Relaxed point defects in GaZn2ClSe3 (P1)

Each is one defect in a periodic cell, named by the atoms that it adds and removes. Nearby atoms may have rearranged, and its site needn't be the most stable one. Unless it was free, the lattice is the bulk crystal's, which may come from another functional.

Se in place of one Ga atom (Cl8Ga7Se25Zn16, charge +1), loosely relaxed in r2SCAN:
56
Lattice="5.5289 -7.8823 -0.0909 5.5572 7.8847 0.0882 0.0148 0.511 15.6427" pbc="T T T"
Cl 7.37 1.72 0.032
Cl 6.985 -5.559 0.094
Se 5.788 4.164 0.101
Se 4.315 0.181 1.798
Se 4.208 -3.726 1.895
Se 10.007 0.119 1.887
Zn 8.564 2.017 1.897
Zn 8.217 -1.531 2.029
Zn 2.918 2.096 2.004
Zn 2.744 -1.686 2.056
Se 4.173 4.253 2.058
Zn 5.634 -3.655 3.871
Ga 5.505 0.133 3.907
Se 7.056 2.111 3.909
Se 1.478 2.151 3.986
Zn 5.749 4.192 4.001
Se 7.023 -1.72 4.141
Ga 5.586 7.963 4.073
Se 1.569 -1.763 4.177
Cl 4.14 -3.887 5.673
Cl 4.158 4.029 5.722
Se 4.242 0.123 5.959
Se 9.792 0.093 5.987
Ga 2.916 2.099 6.018
Ga 8.451 2.072 5.994
Se 7.002 -5.269 7.704
Se 7.011 2.592 7.778
Cl 1.518 -1.413 7.935
Cl 7.077 -1.411 7.943
Zn 0.249 0.527 7.914
Zn 5.791 0.512 7.9
Se 4.376 -3.473 9.657
Zn 2.954 -1.539 9.753
Zn 8.481 -1.5 9.79
Se 4.242 0.518 9.794
Se 9.804 0.534 9.815
Se 4.365 4.428 9.757
Zn 2.823 2.533 9.854
Zn 8.366 2.539 9.854
Zn 5.641 -7.279 11.697
Ga 5.631 -3.52 11.687
Se 1.468 -1.488 11.74
Ga 5.692 4.357 11.716
Se 7.011 -1.478 11.768
Zn 5.606 0.57 11.783
Se 1.604 2.504 11.982
Se 7.1 2.467 11.973
Zn 2.984 -1.582 13.629
Se 4.267 -3.622 13.735
Zn 8.455 -1.396 13.738
Cl 4.175 0.378 13.659
Cl 9.834 0.428 13.666
Se 4.267 4.376 13.862
Ga 5.707 -3.125 15.584
Se 1.361 -1.121 15.575
Se 6.958 -1.137 15.616

Zn in place of one Ga atom (Cl8Ga7Se24Zn17, charge -1), relaxed in r2SCAN:
56
Lattice="5.5289 -7.8823 -0.0909 5.5572 7.8847 0.0882 0.0148 0.511 15.6427" pbc="T T T"
Cl 6.988 -5.56 0.102
Cl 7.003 2.322 0.203
Se 4.363 0.204 1.845
Se 9.889 0.201 1.828
Se 4.244 -3.682 1.907
Zn 8.302 -1.66 2.014
Zn 2.751 -1.635 2.009
Zn 2.947 2.125 2.045
Zn 8.507 2.132 2.029
Se 4.278 4.19 2.007
Ga 5.55 -7.71 3.816
Zn 5.701 -3.684 3.871
Ga 5.523 0.101 3.962
Se 1.487 2.151 3.982
Se 7.02 2.154 3.982
Zn 5.676 4.257 4.027
Se 1.528 -1.698 4.111
Se 7.075 -1.735 4.114
Cl 4.137 -3.869 5.655
Cl 4.209 4.095 5.769
Se 9.807 0.117 5.95
Se 4.261 0.067 5.964
Ga 8.465 2.082 6.004
Zn 2.974 2.103 6.066
Se 6.986 -5.274 7.734
Zn 5.778 0.477 7.842
Se 7.028 2.561 7.799
Cl 7.093 -1.444 7.94
Zn 0.284 0.548 7.891
Cl 1.51 -1.438 7.951
Se 4.358 -3.486 9.662
Zn 8.496 -1.56 9.78
Zn 2.943 -1.543 9.779
Se 4.259 0.497 9.782
Se 9.799 0.485 9.788
Zn 2.789 2.508 9.833
Se 4.383 4.382 9.757
Zn 8.381 2.499 9.86
Zn 5.631 -7.332 11.672
Ga 5.622 -3.557 11.685
Se 1.474 -1.521 11.759
Se 7.02 -1.528 11.757
Zn 5.646 0.542 11.753
Ga 5.638 4.33 11.777
Se 1.569 2.455 11.976
Se 7.113 2.453 11.961
Cl 4.236 0.378 13.615
Cl 9.77 0.379 13.615
Se 4.272 -3.605 13.744
Zn 2.96 -1.552 13.719
Zn 8.507 -1.561 13.717
Se 4.298 4.272 13.84
Ga 5.728 -3.128 15.585
Se 7.014 -1.153 15.596
Se 1.464 -1.139 15.594
Ga 5.746 4.763 15.683

Ga in place of one Zn atom (Cl8Ga9Se24Zn15, charge +1), loosely relaxed in r2SCAN:
56
Lattice="5.5289 -7.8823 -0.0909 5.5572 7.8847 0.0882 0.0148 0.511 15.6427" pbc="T T T"
Cl 6.985 -5.57 0.097
Cl 7.003 2.314 0.192
Se 4.363 0.184 1.821
Se 9.907 0.185 1.825
Se 4.252 -3.693 1.909
Zn 2.752 -1.655 2.012
Zn 8.29 -1.653 2.011
Zn 2.977 2.118 1.989
Zn 8.523 2.119 1.994
Se 4.266 4.189 1.995
Zn 5.673 -3.651 3.882
Ga 5.542 0.112 3.9
Se 1.488 2.146 3.962
Se 7.033 2.14 3.966
Zn 5.696 4.229 3.959
Ga 5.56 7.996 3.993
Se 1.531 -1.728 4.14
Se 7.069 -1.726 4.136
Cl 4.149 -3.895 5.689
Cl 4.169 4.011 5.762
Se 4.234 0.095 5.942
Se 9.797 0.079 5.954
Ga 2.925 2.092 5.975
Ga 8.461 2.066 5.991
Se 7.012 -5.309 7.688
Zn 5.794 0.466 7.832
Se 7.004 2.557 7.78
Cl 7.057 -1.461 7.931
Zn 0.218 0.533 7.869
Cl 1.596 -1.434 8.036
Se 4.34 -3.45 9.68
Se 4.402 4.392 9.726
Zn 8.489 -1.556 9.762
Se 4.259 0.495 9.803
Se 9.798 0.503 9.78
Zn 8.331 2.489 9.84
Zn 2.8 2.552 9.847
Ga 2.964 -1.517 9.859
Zn 5.607 -7.288 11.679
Ga 5.643 -3.51 11.749
Se 1.492 -1.505 11.767
Se 7.043 -1.508 11.752
Zn 5.672 0.534 11.822
Ga 5.625 4.304 11.776
Se 1.565 2.478 11.943
Se 7.126 2.455 11.956
Cl 4.222 0.414 13.616
Cl 9.787 0.387 13.611
Zn 8.521 -1.551 13.742
Se 4.27 -3.61 13.758
Zn 3.007 -1.54 13.781
Se 4.302 4.278 13.828
Ga 5.751 -3.124 15.596
Se 1.463 -1.137 15.597
Se 7.009 -1.134 15.594
Ga 5.762 4.754 15.679

Ga in place of one Zn atom (Cl8Ga9Se24Zn15, charge -1), loosely relaxed in r2SCAN:
56
Lattice="5.5289 -7.8823 -0.0909 5.5572 7.8847 0.0882 0.0148 0.511 15.6427" pbc="T T T"
Cl 7.004 -5.575 0.123
Ga 5.699 4.267 0.097
Cl 6.991 2.36 0.203
Se 9.779 0.199 1.778
Se 4.438 0.266 1.834
Se 4.203 -3.679 1.888
Zn 2.817 -1.553 1.892
Zn 8.266 -1.705 1.986
Zn 2.946 2.126 2.127
Zn 8.434 2.143 2.075
Se 4.295 4.201 2.096
Ga 5.541 -7.702 3.697
Zn 5.68 -3.684 3.837
Se 6.928 -5.748 3.891
Se 1.625 -1.587 3.975
Ga 5.497 0.031 4.008
Se 6.945 2.184 4.026
Se 7.097 -1.769 4.102
Zn 5.722 4.398 4.135
Cl 4.121 -3.825 5.666
Se 9.793 0.201 5.939
Ga 3.403 2.463 5.87
Se 4.232 -0.162 5.973
Ga 8.43 2.166 5.987
Cl 4.771 4.915 6.087
Se 7.013 -5.374 7.707
Ga 5.749 -7.309 7.766
Zn 5.755 0.352 7.76
Se 6.979 2.471 7.813
Cl 7.114 -1.551 7.933
Cl 1.454 -1.36 7.982
Se 4.326 -3.531 9.644
Zn 8.479 -1.661 9.769
Zn 2.96 -1.559 9.829
Se 9.779 0.431 9.771
Se 4.27 0.456 9.765
Se 4.376 4.301 9.786
Zn 2.764 2.434 9.858
Zn 8.324 2.478 9.851
Ga 5.587 -3.608 11.681
Se 7.008 -1.589 11.739
Zn 5.64 0.486 11.741
Se 1.448 -1.58 11.753
Zn 0.1 0.491 11.773
Ga 5.613 4.264 11.823
Se 1.541 2.404 11.987
Se 7.106 2.395 11.974
Cl 4.215 0.327 13.585
Cl 9.718 0.335 13.565
Se 4.248 -3.659 13.736
Zn 2.938 -1.605 13.72
Zn 8.473 -1.622 13.722
Se 4.278 4.233 13.879
Ga 5.706 -3.186 15.591
Se 6.972 -1.199 15.576
Se 1.432 -1.119 15.551
